Relaxed structures: Im-3m Na(100) on Im-3m K(100)

8 cells of Na(100) on 5 of K(100), with [011] along [02-1]; the film is strained by +0.2% and +0.2% in the plane and +0.1% along its normal. The learned potential PET-MAD placed the film on the substrate, for up to three pairs of terminations. DFT then relaxed up to 6 Å on each side of the interface, with the rest of the substrate held and the rest of the film rigid, and the same atoms of each slab alone.

The interface (K25Na48), relaxed in r2SCAN+rVV10:
73
Lattice="5.304 10.608 0 -10.608 5.304 0 0 0 38.4" pbc="T T F"
K -10.607 5.303 7.455
K -5.303 5.303 7.455
K 0.001 5.303 7.455
K -5.303 10.607 7.455
K 0.001 10.607 7.455
K -2.651 2.647 10.104
K -7.955 7.951 10.104
K -2.651 7.951 10.104
K 2.653 7.951 10.104
K -2.651 13.255 10.104
K 0 0 12.753
K -5.304 5.304 12.753
K 0 5.304 12.753
K -5.304 10.608 12.753
K 0 10.608 12.753
K -2.616 2.75 15.307
K -2.734 7.866 15.269
K 2.741 7.909 15.262
K -2.745 13.329 15.295
K -7.974 7.947 15.537
K -0.054 10.595 17.576
K -5.401 5.049 17.918
K 0.107 5.628 17.855
K -5.049 10.511 17.896
K 4.968 10.683 17.887
Na -2.516 12.521 20.138
Na -3.568 2.436 20.202
Na -1.944 8.12 20.155
Na 2.38 8.805 20.212
Na 0.004 3.435 20.772
Na -8.797 5.506 20.812
Na -5.58 7.245 20.826
Na -7.312 10.495 20.778
Na -2.781 5.316 22.375
Na -0.126 10.618 22.376
Na -5.372 13.289 22.36
Na -1.459 0.931 22.619
Na -6.323 3.952 22.616
Na 0.784 6.685 22.589
Na -4.013 9.754 22.555
Na -8.101 8.016 23.173
Na -3.975 2.583 24.822
Na -0.291 3.982 24.831
Na -9.354 5.171 24.83
Na -5.266 6.701 24.812
Na -1.564 8.056 24.817
Na 2.458 9.178 24.808
Na -6.75 10.801 24.807
Na -2.684 12.069 24.835
Na -1.44 1.35 27.1
Na -6.744 4.002 27.1
Na -2.766 5.328 27.1
Na 1.212 6.654 27.1
Na -8.07 7.98 27.1
Na -4.092 9.306 27.1
Na -0.114 10.632 27.1
Na -5.418 13.284 27.1
Na -4.1 2.666 29.179
Na -0.122 3.992 29.179
Na -9.404 5.318 29.179
Na -5.426 6.644 29.179
Na -1.448 7.97 29.179
Na 2.53 9.296 29.179
Na -6.752 10.622 29.179
Na -2.774 11.948 29.179
Na -1.448 1.342 31.285
Na -6.752 3.994 31.285
Na -2.774 5.32 31.285
Na 1.204 6.646 31.285
Na -8.078 7.972 31.285
Na -4.1 9.298 31.285
Na -0.122 10.624 31.285
Na -5.426 13.276 31.285

The strained slab of Im-3m Na(100) alone (Na48), relaxed in r2SCAN+rVV10:
48
Lattice="5.304 10.608 0 -10.608 5.304 0 0 0 24" pbc="T T F"
Na -4.099 2.675 6.51
Na -0.121 4 6.51
Na -9.403 5.327 6.51
Na -5.425 6.652 6.51
Na -1.447 7.979 6.51
Na 2.531 9.305 6.51
Na -6.751 10.63 6.51
Na -2.773 11.957 6.51
Na -1.447 1.349 8.695
Na -6.751 4.001 8.695
Na -2.773 5.327 8.695
Na 1.205 6.653 8.695
Na -8.077 7.979 8.695
Na -4.099 9.306 8.695
Na -0.121 10.632 8.695
Na -5.425 13.284 8.695
Na -4.099 2.675 10.846
Na -0.121 4.001 10.846
Na -9.403 5.327 10.847
Na -5.425 6.653 10.846
Na -1.447 7.979 10.846
Na 2.531 9.305 10.846
Na -6.751 10.631 10.846
Na -2.773 11.957 10.846
Na -1.446 1.351 13.055
Na -6.75 4.003 13.055
Na -2.772 5.329 13.055
Na 1.206 6.655 13.055
Na -8.076 7.981 13.055
Na -4.098 9.307 13.055
Na -0.12 10.633 13.055
Na -5.424 13.285 13.055
Na -4.106 2.667 15.133
Na -0.128 3.993 15.133
Na -9.41 5.319 15.133
Na -5.432 6.645 15.133
Na -1.454 7.971 15.133
Na 2.524 9.297 15.133
Na -6.758 10.623 15.133
Na -2.78 11.949 15.133
Na -1.453 1.343 17.24
Na -6.757 3.996 17.24
Na -2.779 5.322 17.24
Na 1.199 6.647 17.24
Na -8.083 7.973 17.24
Na -4.105 9.3 17.24
Na -0.127 10.626 17.24
Na -5.431 13.277 17.24
